Relaxed structures from a DFT study of these cases:
- (2,4-dimethylpentadienyl)(ethylcyclopentadienyl)ruthenium adsorbed on a full inhibitor layer of 3-hexyne (bound by hexyne → C6H9* + ½ H2; 2.8 per nm²) on bare TiN(100)
- the reaction Ru(EtCp)(dmpd) → Ru(dmpd)* + EtCp* (Ru(EtCp)(dmpd) = (2,4-dimethylpentadienyl)(ethylcyclopentadienyl)ruthenium) at a full inhibitor layer of 3-hexyne (bound by hexyne → C6H9* + ½ H2; 2.8 per nm²) on bare TiN(100)
- the reaction Ru(EtCp)(dmpd) → Ru(EtCp)* + dmpd* (Ru(EtCp)(dmpd) = (2,4-dimethylpentadienyl)(ethylcyclopentadienyl)ruthenium) at a full inhibitor layer of 3-hexyne (bound by hexyne → C6H9* + ½ H2; 2.8 per nm²) on bare TiN(100)
- (2,4-dimethylpentadienyl)(ethylcyclopentadienyl)ruthenium adsorbed on a full inhibitor layer of 3-hexyne (bound by hexyne → C6H9* + ½ H2; 2.8 per nm²), less one molecule per cell, on bare TiN(100)

They can include metastable forms and reference structures, such as a clean host or a free molecule. Learned potentials proposed many of the starting structures, and made any amorphous part.

A slab (C38H56N80RuTi80), relaxed in r2SCAN+rVV10 with the first 80 atoms held:
255
Lattice="13.3585 0 0 0 13.3585 0 0 0 27.5" pbc="T T F"
N 0 0 6
N 6.679 0 6
Ti 4.676 0.668 6
Ti 11.355 0.668 6
N 2.672 1.336 6
N 9.351 1.336 6
Ti 0.668 2.004 6
Ti 7.347 2.004 6
N 5.343 2.672 6
N 12.023 2.672 6
Ti 3.34 3.34 6
Ti 10.019 3.34 6
N 1.336 4.008 6
N 8.015 4.008 6
Ti 6.011 4.676 6
Ti 12.691 4.676 6
N 4.008 5.343 6
N 10.687 5.343 6
Ti 2.004 6.011 6
Ti 8.683 6.011 6
N 0 6.679 6
N 6.679 6.679 6
Ti 4.676 7.347 6
Ti 11.355 7.347 6
N 2.672 8.015 6
N 9.351 8.015 6
Ti 0.668 8.683 6
Ti 7.347 8.683 6
N 5.343 9.351 6
N 12.023 9.351 6
Ti 3.34 10.019 6
Ti 10.019 10.019 6
N 1.336 10.687 6
N 8.015 10.687 6
Ti 6.011 11.355 6
Ti 12.691 11.355 6
N 4.008 12.023 6
N 10.687 12.023 6
Ti 2.004 12.691 6
Ti 8.683 12.691 6
Ti 0 0 8.112
Ti 6.679 0 8.112
N 4.676 0.668 8.112
N 11.355 0.668 8.112
Ti 2.672 1.336 8.112
Ti 9.351 1.336 8.112
N 0.668 2.004 8.112
N 7.347 2.004 8.112
Ti 5.343 2.672 8.112
Ti 12.023 2.672 8.112
N 3.34 3.34 8.112
N 10.019 3.34 8.112
Ti 1.336 4.008 8.112
Ti 8.015 4.008 8.112
N 6.011 4.676 8.112
N 12.691 4.676 8.112
Ti 4.008 5.343 8.112
Ti 10.687 5.343 8.112
N 2.004 6.011 8.112
N 8.683 6.011 8.112
Ti 0 6.679 8.112
Ti 6.679 6.679 8.112
N 4.676 7.347 8.112
N 11.355 7.347 8.112
Ti 2.672 8.015 8.112
Ti 9.351 8.015 8.112
N 0.668 8.683 8.112
N 7.347 8.683 8.112
Ti 5.343 9.351 8.112
Ti 12.023 9.351 8.112
N 3.34 10.019 8.112
N 10.019 10.019 8.112
Ti 1.336 10.687 8.112
Ti 8.015 10.687 8.112
N 6.011 11.355 8.112
N 12.691 11.355 8.112
Ti 4.008 12.023 8.112
Ti 10.687 12.023 8.112
N 2.004 12.691 8.112
N 8.683 12.691 8.112
Ti 4.702 0.657 10.214
N 2.672 1.335 10.231
Ti 0.639 1.999 10.231
Ti 7.372 1.983 10.208
N 5.348 2.676 10.229
Ti 10.049 3.328 10.235
Ti 3.341 3.362 10.205
N 1.33 4.006 10.234
N 8.018 4.01 10.232
Ti 5.989 4.705 10.214
Ti 12.664 4.655 10.215
N 4.005 5.349 10.236
N 10.679 5.344 10.245
Ti 2.029 6.006 10.228
Ti 8.683 6.02 10.245
N 0.007 6.682 10.239
Ti 4.702 7.344 10.231
Ti 11.35 7.341 10.23
N 2.676 8.016 10.241
Ti 0.665 8.726 10.214
Ti 7.33 8.679 10.238
N 5.339 9.355 10.243
Ti 3.344 10.019 10.227
Ti 6.047 11.348 10.227
Ti 12.709 11.355 10.248
N 4.017 12.023 10.228
Ti 1.979 12.663 10.205
N 6.681 13.356 10.242
Ti 11.343 0.684 10.269
N 9.355 1.335 10.267
N 12.026 2.664 10.259
N 6.686 6.679 10.256
N 9.347 8.019 10.252
N 12.016 9.356 10.26
Ti 10.012 10.027 10.268
N 1.339 10.687 10.256
N 8.023 10.682 10.263
N 10.685 12.029 10.273
Ti 8.667 12.698 10.253
N 13.348 13.355 10.282
Ti 2.684 1.349 12.202
Ti 5.336 2.674 12.208
Ti 1.339 4.011 12.225
Ti 8.01 4.025 12.208
Ti 0.001 6.672 12.214
Ti 2.68 8.007 12.227
Ti 4.021 12.037 12.209
N 4.662 0.682 12.339
N 7.32 2.044 12.252
N 3.335 3.326 12.338
N 9.997 3.337 12.32
N 6.02 4.646 12.301
N 12.714 4.704 12.283
Ti 10.695 5.318 12.349
N 4.664 7.364 12.331
Ti 9.346 8.005 12.254
N 0.686 8.655 12.317
N 7.35 8.655 12.32
Ti 12.036 9.343 12.293
N 3.342 10.023 12.349
N 6.006 11.378 12.308
Ti 10.647 12.041 12.286
N 2.057 12.72 12.262
Ti 0.018 13.352 12.334
Ti 6.684 0.008 12.375
N 11.35 0.674 12.423
Ti 9.323 1.356 12.416
N 0.694 1.992 12.37
Ti 12.052 2.674 12.429
Ti 4.001 5.329 12.357
N 1.994 6.016 12.365
N 8.677 6.004 12.379
Ti 6.641 6.651 12.405
N 11.366 7.345 12.36
Ti 5.352 9.358 12.382
N 10.022 10.013 12.384
Ti 7.991 10.677 12.384
N 12.655 11.371 12.393
N 8.68 12.688 12.38
Ti 1.346 10.681 12.528
H 8.46 2.78 14.499
H 11.776 9.234 14.469
Ru 0.345 11.263 14.479
H 3.088 11.45 14.493
C 12.284 3.056 14.629
C 3.959 5.194 14.642
C 5.376 9.493 14.604
H 10.885 11.153 14.574
C 6.489 0.2 14.661
H 1.953 0.57 14.7
C 7.462 0.984 14.742
C 8.628 1.721 14.726
H 2.109 4.135 14.736
H 8.498 8.28 14.748
C 11.501 4.047 14.763
C 10.671 5.111 14.76
C 5.058 5.781 14.798
C 6.309 6.352 14.782
H 0.038 8.602 14.812
C 6.523 9.99 14.817
C 7.839 10.327 14.832
H 9.62 4.863 14.871
H 10.531 7.263 15.006
H 6.31 7.429 14.963
C 12.716 9.428 15.033
H 9.82 9.452 14.981
H 10.786 12.957 15.019
H 4.435 0.413 15.057
H 7.532 4.595 15.143
H 1.651 6.608 15.085
H 3.336 9.412 15.129
H 8.113 11.347 15.106
C 2.26 11.752 15.126
H 5.009 12.117 15.084
H 12.152 6.615 15.163
H 4.16 7.891 15.185
C 8.791 9.218 15.239
C 10.974 11.935 15.32
C 1.706 13.06 15.297
C 2.747 4.761 15.379
C 11.102 6.415 15.38
C 4.276 8.95 15.441
C 5.267 13.137 15.382
H 0.671 2.245 15.481
C 7.387 5.606 15.542
H 8.33 6.144 15.484
H 12.648 1.218 15.635
H 10.549 1.661 15.739
C 12.956 2.268 15.699
C 1.926 5.936 15.903
C 9.493 1.54 15.959
H 3.038 4.111 16.212
C 1.734 10.978 16.214
H 8.77 9.02 16.317
H 9.328 0.552 16.381
H 1.008 5.584 16.377
H 2.022 9.963 16.433
H 10.98 6.392 16.469
C 12.346 9.396 16.475
H 7.14 5.487 16.603
H 2.497 6.513 16.633
C 11.152 11.6 16.617
H 9.229 2.274 16.73
C 1.207 13.144 16.659
C 4.5 9.092 16.941
C 5.395 13.19 16.901
H 12.895 7.348 16.951
C 12.715 2.835 17.097
H 13.072 3.866 17.15
C 11.538 10.288 17.098
H 0.862 0.679 17.15
H 5.642 0.841 17.236
H 5.439 8.613 17.226
H 4.549 10.143 17.232
C 1.236 11.902 17.226
H 6.184 12.516 17.242
H 11.264 0.278 17.341
H 11.65 2.847 17.332
C 13.032 8.362 17.322
H 0.754 8.544 17.312
H 4.453 12.888 17.366
H 3.694 8.619 17.51
C 11.08 12.632 17.713
H 13.226 2.264 17.875
H 11.366 10.127 18.16
H 10.09 12.621 18.182
H 12.697 8.405 18.359
H 11.807 12.417 18.494
C 0.917 11.546 18.635
H 0.073 10.848 18.666
H 2.403 9.978 18.901
H 0.599 12.451 19.163
C 2.101 10.915 19.372
H 2.967 11.581 19.366
H 1.841 10.699 20.41

A slab (C38H56N80RuTi80), relaxed in r2SCAN+rVV10 with the first 80 atoms held:
255
Lattice="13.3585 0 0 0 13.3585 0 0 0 27.5" pbc="T T F"
N 0 0 6
N 6.679 0 6
Ti 4.676 0.668 6
Ti 11.355 0.668 6
N 2.672 1.336 6
N 9.351 1.336 6
Ti 0.668 2.004 6
Ti 7.347 2.004 6
N 5.343 2.672 6
N 12.023 2.672 6
Ti 3.34 3.34 6
Ti 10.019 3.34 6
N 1.336 4.008 6
N 8.015 4.008 6
Ti 6.011 4.676 6
Ti 12.691 4.676 6
N 4.008 5.343 6
N 10.687 5.343 6
Ti 2.004 6.011 6
Ti 8.683 6.011 6
N 0 6.679 6
N 6.679 6.679 6
Ti 4.676 7.347 6
Ti 11.355 7.347 6
N 2.672 8.015 6
N 9.351 8.015 6
Ti 0.668 8.683 6
Ti 7.347 8.683 6
N 5.343 9.351 6
N 12.023 9.351 6
Ti 3.34 10.019 6
Ti 10.019 10.019 6
N 1.336 10.687 6
N 8.015 10.687 6
Ti 6.011 11.355 6
Ti 12.691 11.355 6
N 4.008 12.023 6
N 10.687 12.023 6
Ti 2.004 12.691 6
Ti 8.683 12.691 6
Ti 0 0 8.112
Ti 6.679 0 8.112
N 4.676 0.668 8.112
N 11.355 0.668 8.112
Ti 2.672 1.336 8.112
Ti 9.351 1.336 8.112
N 0.668 2.004 8.112
N 7.347 2.004 8.112
Ti 5.343 2.672 8.112
Ti 12.023 2.672 8.112
N 3.34 3.34 8.112
N 10.019 3.34 8.112
Ti 1.336 4.008 8.112
Ti 8.015 4.008 8.112
N 6.011 4.676 8.112
N 12.691 4.676 8.112
Ti 4.008 5.343 8.112
Ti 10.687 5.343 8.112
N 2.004 6.011 8.112
N 8.683 6.011 8.112
Ti 0 6.679 8.112
Ti 6.679 6.679 8.112
N 4.676 7.347 8.112
N 11.355 7.347 8.112
Ti 2.672 8.015 8.112
Ti 9.351 8.015 8.112
N 0.668 8.683 8.112
N 7.347 8.683 8.112
Ti 5.343 9.351 8.112
Ti 12.023 9.351 8.112
N 3.34 10.019 8.112
N 10.019 10.019 8.112
Ti 1.336 10.687 8.112
Ti 8.015 10.687 8.112
N 6.011 11.355 8.112
N 12.691 11.355 8.112
Ti 4.008 12.023 8.112
Ti 10.687 12.023 8.112
N 2.004 12.691 8.112
N 8.683 12.691 8.112
N 13.354 0.001 10.245
Ti 4.699 0.648 10.235
Ti 11.341 0.693 10.249
N 2.671 1.327 10.248
Ti 0.647 2.006 10.237
Ti 7.365 1.983 10.231
N 5.346 2.668 10.237
Ti 10.048 3.336 10.25
Ti 3.344 3.36 10.218
N 1.332 4.009 10.241
N 8.018 4.006 10.243
Ti 5.985 4.694 10.214
Ti 12.666 4.655 10.218
N 4.001 5.353 10.241
Ti 2.022 6.011 10.235
Ti 8.688 6.015 10.248
N 0.008 6.688 10.242
Ti 11.356 7.337 10.228
Ti 4.688 7.352 10.247
N 2.674 8.017 10.25
N 9.347 8.016 10.238
Ti 0.686 8.745 10.218
Ti 7.322 8.682 10.232
N 12.018 9.354 10.231
Ti 10 10.026 10.23
N 1.346 10.686 10.212
Ti 12.74 11.344 10.22
N 4.012 12.017 10.247
Ti 1.988 12.634 10.224
Ti 8.648 12.699 10.24
N 9.354 1.334 10.254
N 12.025 2.667 10.254
N 10.684 5.345 10.251
N 6.682 6.675 10.258
N 5.332 9.355 10.258
Ti 3.325 10.024 10.252
N 8.014 10.682 10.253
Ti 6.029 11.346 10.254
N 10.689 12.029 10.254
N 6.674 13.354 10.255
Ti 2.677 1.351 12.222
Ti 5.343 2.67 12.225
Ti 1.337 4.013 12.233
Ti 8.024 4.018 12.239
Ti 13.352 6.681 12.225
Ti 9.358 8.01 12.243
Ti 12.032 9.38 12.229
Ti 3.987 12.004 12.248
Ti 10.678 12.027 12.236
Ti 0.013 13.329 12.243
N 7.336 2.035 12.302
N 6.012 4.645 12.28
N 12.716 4.707 12.285
Ti 10.702 5.341 12.349
Ti 6.648 6.641 12.343
N 4.669 7.364 12.35
N 11.364 7.366 12.343
Ti 2.669 8.031 12.253
N 0.667 8.709 12.313
N 7.355 8.651 12.286
N 10.037 10.023 12.333
Ti 8.017 10.674 12.346
N 6.003 11.376 12.338
N 12.698 11.357 12.33
N 1.998 12.669 12.336
N 8.696 12.668 12.341
N 4.655 0.665 12.372
N 11.368 0.658 12.374
Ti 9.336 1.331 12.353
N 0.686 1.992 12.375
Ti 12.038 2.676 12.431
N 3.331 3.324 12.363
N 10.001 3.34 12.35
Ti 3.979 5.337 12.4
N 1.985 6.024 12.371
N 8.686 6.011 12.367
Ti 5.361 9.344 12.446
N 3.33 10.017 12.385
Ti 6.668 0.005 12.454
Ti 1.332 10.674 12.916
H 8.398 4.844 14.513
H 8.749 8.056 14.483
H 12.137 9.893 14.496
H 1.124 0.428 14.615
C 12.154 3.089 14.637
C 4.036 5.344 14.62
H 0.335 8.4 14.553
C 5.685 9.444 14.632
H 3.567 12.616 14.601
C 6.871 0.295 14.658
H 13.02 6.284 14.744
H 11.28 0.321 14.813
C 8.034 0.81 14.806
C 11.493 4.17 14.821
H 10.145 9.16 14.76
C 6.873 9.898 14.782
C 8.196 10.125 14.799
C 9.309 1.22 14.863
H 9.535 2.285 14.918
H 6.975 3.839 14.916
C 11.04 5.436 14.88
C 5.234 5.706 14.862
C 6.559 5.956 14.894
H 11.725 7.502 14.888
H 2.096 8.168 14.93
H 4.445 1.533 15.004
C 9.114 8.94 15.034
H 8.563 11.121 15.047
H 11.931 11.551 15.032
H 2.497 3.988 15.126
C 7.489 4.782 15.127
H 10.023 5.631 15.211
C 12.05 6.513 15.206
H 6.898 6.952 15.18
C 1.17 8.712 15.157
C 12.463 10.628 15.278
C 2.788 12.458 15.333
C 1.502 13.084 15.343
C 10.357 0.269 15.391
H 0.644 2.493 15.435
H 2.081 5.669 15.356
Ru 1.201 10.867 15.352
H 9.983 12.604 15.357
C 2.895 4.945 15.497
H 4.498 7.963 15.54
H 12.759 1.312 15.646
H 5.314 12.563 15.621
C 12.942 2.382 15.698
C 4.79 9 15.742
H 3.859 9.575 15.687
C 5.894 0.111 15.79
C 4.975 1.323 15.94
H 9.117 8.618 16.081
H 5.56 2.21 16.197
H 7.841 4.72 16.163
H 12.244 6.567 16.283
H 10.604 0.488 16.436
C 0.936 9.006 16.533
C 12.08 10.069 16.612
C 2.959 11.794 16.576
C 0.92 12.823 16.625
H 4.225 1.16 16.716
H 9.972 10.575 16.74
H 6.435 13.318 16.732
H 3.851 11.291 16.914
H 13.297 13.142 16.947
C 3.238 4.821 16.977
C 12.715 2.883 17.118
H 4.012 4.066 17.13
H 2.92 8.351 17.087
C 5.445 9.109 17.116
C 12.962 9.208 17.141
H 12.945 3.949 17.193
H 6.322 8.458 17.17
H 5.79 10.13 17.301
H 11.671 2.751 17.415
H 3.616 5.771 17.361
C 10.875 10.552 17.351
C 1.814 12.067 17.396
C 1.95 8.517 17.539
H 2.361 4.537 17.564
H 11.044 11.588 17.672
H 13.348 2.346 17.829
H 1.6 7.548 17.92
H 4.769 8.826 17.925
H 12.777 8.739 18.107
H 10.679 9.956 18.245
H 2.062 9.172 18.402
C 1.623 11.698 18.832
H 0.741 11.058 18.943
H 2.483 11.116 19.171
H 0.586 0.153 19.433
H 2.335 0.234 19.625
C 1.468 12.936 19.718
H 1.362 12.655 20.768
